Relaxed structures: Pnma CaZrO3(001) on F-43m BAs(110)

1 cell of CaZrO3(001) on 3 of BAs(110), with [100] along [1-1-2]; the film is strained by +3.5% and +1.6% in the plane and −1.8% along its normal. The learned potential PET-MAD placed the film on the substrate, for up to three pairs of terminations. DFT then relaxed up to 6 Å on each side of the interface, with the rest of the substrate held and the rest of the film rigid, and the same atoms of each slab alone.

The interface (42 As, 42 B, 14 Ca, 42 O and 14 Zr atoms), relaxed in r2SCAN+rVV10:
154
Lattice="3.3803 4.7805 0 -6.7606 4.7805 0 0 0 56" pbc="T T F"
As -0.003 1.116 7.091
As -3.384 5.897 7.091
As -0.003 5.897 7.091
B -1.693 2.119 7.618
B -5.073 6.899 7.618
B -1.693 6.899 7.618
As -5.071 3.611 8.932
As -1.69 3.611 8.932
As 1.69 3.611 8.932
B -3.381 4.776 8.917
B -0.001 4.776 8.917
B -3.381 9.556 8.917
As 0.003 1.188 10.619
B -1.688 2.383 10.635
As -3.378 5.969 10.619
As 0.003 5.969 10.619
B -5.068 7.164 10.635
B -1.688 7.164 10.635
B 0 0 12.311
As -5.07 3.585 12.311
As -1.69 3.585 12.311
As 1.69 3.585 12.311
B -3.38 4.78 12.311
B 0 4.78 12.311
As 0 1.195 14.001
B -1.69 2.39 14.001
B 1.69 2.39 14.001
As -3.38 5.976 14.001
As 0 5.976 14.001
B -1.69 7.171 14.001
B 0 0 15.691
As -5.07 3.585 15.691
As -1.69 3.585 15.691
As 1.69 3.585 15.691
B -3.38 4.78 15.691
B 0 4.78 15.691
As 0 1.195 17.381
B -1.69 2.39 17.381
B 1.69 2.39 17.381
As -3.38 5.976 17.381
As 0 5.976 17.381
B -1.69 7.171 17.381
B 0 0 19.071
As -5.07 3.585 19.071
As -1.69 3.585 19.071
As 1.69 3.585 19.071
B -3.38 4.78 19.071
B 0 4.78 19.071
As 0 1.195 20.762
B -1.69 2.39 20.762
B 1.69 2.39 20.762
As -3.38 5.976 20.762
As 0 5.976 20.762
B -1.69 7.171 20.762
B 0 0 22.452
As -5.07 3.585 22.452
As -1.69 3.585 22.452
As 1.69 3.585 22.452
B -3.38 4.78 22.452
B 0 4.78 22.452
As 0 1.195 24.142
B -1.69 2.39 24.142
B 1.69 2.39 24.142
As -3.38 5.976 24.142
As 0 5.976 24.142
B -1.69 7.171 24.142
As -5.074 3.597 25.816
As -1.671 3.595 25.832
As 1.675 3.569 25.821
B -3.374 4.764 25.805
B 0.016 4.784 25.821
B 3.357 4.77 25.868
B -1.654 7.149 27.448
B 1.63 2.345 27.478
B -1.664 2.393 27.502
As -3.383 6.038 27.473
As 0.035 5.993 27.495
As -0.025 1.137 27.631
B -3.388 4.581 28.801
As 1.614 3.45 29.169
B 0.052 4.892 29.236
As -1.634 8.276 29.175
As -1.669 3.642 29.252
B -3.42 9.361 29.403
O 0.111 5.7 30.437
O -0.129 0.106 30.827
Ca -1.396 1.806 31.589
O -2.878 6.524 31.593
Zr -1.361 5.186 31.745
Zr -4.681 7.64 31.815
Ca -4.976 3.88 31.937
O 0.261 3.692 32.328
O -2.677 3.825 32.653
O -5.195 5.994 32.915
O -0.858 6.25 33.41
O -3.629 8.42 33.399
O -1.411 1.461 33.944
Ca -3.158 6.222 34.318
Zr 0.375 0.535 34.487
Zr -2.964 2.847 34.471
Ca 0.561 4.333 34.535
O -4.526 4.198 34.97
O -1.597 4.021 35.521
O 1.009 2.197 35.566
O 2.719 4.567 36.133
O 0.106 6.418 36.137
O -2.839 6.639 36.645
Ca -1.105 1.934 37.108
Zr -1.287 5.253 37.202
Zr -4.667 7.643 37.202
Ca -4.848 3.791 37.295
O 0.267 3.866 37.758
O -2.683 4.088 38.267
O -5.296 5.939 38.268
O -0.991 6.476 38.873
O -3.604 8.33 38.87
O -1.424 1.478 39.381
Ca -3.158 6.181 39.845
Zr -2.978 2.863 39.938
Zr -6.358 5.254 39.937
Ca 0.585 4.323 40.031
O -4.531 4.247 40.494
O 1.032 2.175 41.005
O -1.583 4.026 41.004
O 2.719 4.567 41.603
O 0.106 6.418 41.607
O -2.839 6.639 42.115
Ca -1.105 1.934 42.578
Zr -1.287 5.253 42.672
Zr -4.667 7.643 42.672
Ca -4.848 3.791 42.765
O 0.267 3.866 43.228
O -2.683 4.088 43.737
O -5.296 5.939 43.738
O -0.994 6.523 44.322
O -3.565 8.342 44.319
O -1.413 1.487 44.871
Ca -3.182 6.161 45.271
Zr -3.003 2.838 45.431
Zr -6.373 5.222 45.428
Ca 0.61 4.353 45.506
O -4.52 4.264 45.982
O 1.283 2.205 46.269
O -1.635 4.265 46.271
O 2.779 4.588 47.115
O 0.112 6.471 47.115
Zr -1.389 5.07 48.046
O -2.77 6.739 47.952
Zr -4.804 7.486 48.045
Ca -4.758 3.933 48.235
Ca -1.198 1.792 48.351
O 0.311 3.926 48.451
O -2.542 3.782 48.934
O -5.633 5.97 48.934

The strained slab of Pnma CaZrO3(001) alone (14 Ca, 42 O and 14 Zr atoms), relaxed in r2SCAN+rVV10:
70
Lattice="3.3803 4.7805 0 -6.7606 4.7805 0 0 0 32" pbc="T T F"
O 3.056 4.537 7.002
O -0.032 6.72 7.001
O -2.882 6.585 7.481
Ca -4.763 3.926 7.608
Ca -1.199 1.796 7.705
Zr -1.186 5.436 7.89
Zr -4.531 7.801 7.89
O 0.197 3.769 7.972
O -2.683 4.043 8.825
O -5.343 5.925 8.826
O -0.943 6.254 9.661
O -3.839 8.303 9.66
O -1.435 1.461 9.954
Ca -3.189 6.152 10.423
Zr -2.954 2.891 10.511
Zr -6.342 5.287 10.512
Ca 0.613 4.355 10.682
O -4.544 4.234 11.063
O 0.999 2.168 11.61
O -1.578 3.989 11.61
O 2.72 4.57 12.197
O 0.107 6.421 12.201
O -2.838 6.642 12.71
Ca -1.103 1.937 13.173
Zr -1.286 5.256 13.267
Zr -4.666 7.647 13.267
Ca -4.847 3.794 13.36
O 0.268 3.87 13.822
O -2.682 4.091 14.332
O -5.295 5.943 14.333
O -0.99 6.479 14.938
O -3.603 8.333 14.935
O -1.423 1.481 15.446
Ca -3.157 6.184 15.909
Zr -2.977 2.866 16.002
Zr -6.357 5.257 16.001
Ca 0.586 4.327 16.095
O -4.53 4.25 16.558
O 1.033 2.178 17.07
O -1.582 4.03 17.069
O 2.72 4.57 17.668
O 0.107 6.421 17.672
O -2.838 6.642 18.18
Ca -1.103 1.937 18.643
Zr -1.286 5.256 18.737
Zr -4.666 7.647 18.737
Ca -4.847 3.794 18.83
O 0.268 3.87 19.293
O -2.682 4.091 19.802
O -5.295 5.943 19.803
O -0.993 6.526 20.386
O -3.564 8.345 20.383
O -1.412 1.49 20.936
Ca -3.181 6.165 21.336
Zr -3.002 2.841 21.496
Zr -6.372 5.225 21.492
Ca 0.611 4.356 21.571
O -4.519 4.267 22.046
O 1.284 2.208 22.334
O -1.634 4.268 22.335
O 2.78 4.591 23.18
O 0.113 6.474 23.18
O -2.769 6.743 24.017
Zr -1.388 5.073 24.111
Zr -4.803 7.489 24.11
Ca -4.757 3.936 24.3
Ca -1.197 1.795 24.416
O 0.312 3.929 24.516
O -2.541 3.785 24.999
O -5.632 5.973 24.998
